Relaxed surfaces of RhBr3 (Pnma)

Miller indices refer to the conventional cell with roughly a = 6.2 Å, b = 11.0 Å, c = 6.4 Å. A slab's termination, or an adsorbate's site, needn't be the most stable one. Unless it was free, the lattice is the bulk crystal's, which may come from another functional.

A (010) slab (12 Br and 4 Rh atoms), relaxed in r2SCAN+rVV10:
16
Lattice="6.246 0 0 0 6.3648 0 0 0 23.2031" pbc="T T F"
Br 1.362 3.814 7.153
Br 4.485 5.733 7.153
Br 1.36 0.349 8.833
Br 4.483 2.834 8.833
Rh 2.924 4.775 8.835
Rh 6.047 4.772 8.835
Br 1.363 3.81 10.516
Br 4.486 5.737 10.516
Br 1.76 0.627 12.687
Br 4.883 2.555 12.687
Rh 0.199 1.592 14.368
Rh 3.322 1.59 14.368
Br 1.763 3.531 14.37
Br 4.886 6.016 14.37
Br 1.761 0.631 16.05
Br 4.884 2.551 16.05

A (011) slab (24 Br and 8 Rh atoms), relaxed in r2SCAN+rVV10:
32
Lattice="6.246 0 0 0 12.7132 0 0 0 23.2091" pbc="T T F"
Br 4.89 3.79 7.154
Br 1.765 5.715 7.152
Br 4.479 10.147 7.154
Br 1.358 12.072 7.152
Br 4.485 0.335 8.827
Br 1.762 2.815 8.834
Rh 0.203 4.756 8.834
Rh 3.325 4.752 8.832
Br 4.884 6.692 8.827
Br 1.361 9.172 8.834
Rh 2.92 11.112 8.834
Rh 6.044 11.109 8.832
Br 4.887 3.787 10.513
Br 1.767 5.723 10.514
Br 4.482 10.144 10.513
Br 1.356 12.079 10.514
Br 4.479 0.618 12.695
Br 1.359 2.553 12.696
Br 4.89 6.974 12.695
Br 1.764 8.91 12.696
Rh 2.921 1.588 14.377
Rh 6.043 1.585 14.375
Br 4.484 3.525 14.375
Br 1.761 6.005 14.382
Rh 0.202 7.945 14.377
Rh 3.326 7.941 14.375
Br 4.885 9.881 14.375
Br 1.362 12.361 14.382
Br 4.481 0.625 16.057
Br 1.356 2.55 16.055
Br 4.888 6.982 16.057
Br 1.767 8.907 16.055

A (021) slab (36 Br and 12 Rh atoms), relaxed in r2SCAN+rVV10:
48
Lattice="6.246 0 0 0 16.8272 0 0 0 28.5534" pbc="T T F"
Br 1.355 0.979 7.14
Br 4.476 15.978 7.769
Br 4.478 2.442 8.402
Rh 2.916 0.613 9.041
Rh 6.04 0.612 9.04
Br 1.765 11.77 9.231
Br 1.356 15.609 9.673
Br 4.89 9.951 9.865
Br 1.353 2.079 10.308
Br 4.885 13.242 10.491
Br 4.479 0.242 10.944
Rh 0.203 11.415 11.135
Rh 3.325 11.411 11.134
Br 1.364 5.782 11.339
Br 1.762 9.582 11.772
Br 4.486 3.952 11.964
Br 1.767 12.88 12.403
Br 4.491 7.241 12.601
Br 4.887 11.05 13.038
Rh 2.927 5.414 13.241
Rh 6.05 5.41 13.24
Br 1.757 16.6 13.412
Br 1.367 3.581 13.878
Br 4.884 14.766 14.038
Br 1.362 6.876 14.515
Br 4.879 1.234 14.676
Br 4.489 5.042 15.142
Rh 0.196 16.232 15.313
Rh 3.319 16.228 15.312
Br 1.359 10.592 15.515
Br 1.755 14.401 15.952
Br 4.479 8.762 16.151
Br 1.76 0.863 16.589
Br 4.484 12.06 16.782
Br 4.882 15.86 17.214
Rh 2.921 10.231 17.419
Rh 6.043 10.227 17.419
Br 1.767 4.572 17.61
Br 1.361 8.4 18.062
Br 4.893 2.736 18.245
Br 1.356 11.691 18.689
Br 4.89 6.033 18.88
Br 4.481 9.872 19.322
Rh 0.206 4.203 19.513
Rh 3.33 4.202 19.512
Br 1.768 2.373 20.151
Br 1.77 5.664 20.784
Br 4.891 3.836 21.413

A (001) slab (24 Br and 8 Rh atoms), relaxed in r2SCAN+rVV10:
32
Lattice="6.246 0 0 0 11.0052 0 0 0 27.7679" pbc="T T F"
Br 4.461 2.751 7.13
Br 1.338 1.074 8.094
Br 1.338 4.428 8.094
Rh 2.9 2.751 9.067
Rh 6.024 2.751 9.064
Br 4.464 1.073 10.031
Br 4.464 4.429 10.031
Br 4.892 8.254 10.348
Br 1.336 2.751 11.006
Br 1.763 6.579 11.311
Br 1.763 9.929 11.311
Rh 0.203 8.254 12.287
Rh 3.326 8.254 12.282
Br 4.886 6.575 13.255
Br 4.886 9.933 13.255
Br 4.477 2.751 13.544
Br 1.769 8.254 14.224
Br 1.36 1.072 14.513
Br 1.36 4.431 14.513
Rh 2.92 2.751 15.486
Rh 6.043 2.751 15.481
Br 4.483 1.076 16.457
Br 4.483 4.426 16.457
Br 4.91 8.254 16.761
Br 1.354 2.751 17.42
Br 1.782 6.576 17.737
Br 1.782 9.932 17.737
Rh 0.222 8.254 18.704
Rh 3.346 8.254 18.701
Br 4.908 6.577 19.674
Br 4.908 9.931 19.674
Br 1.785 8.254 20.638
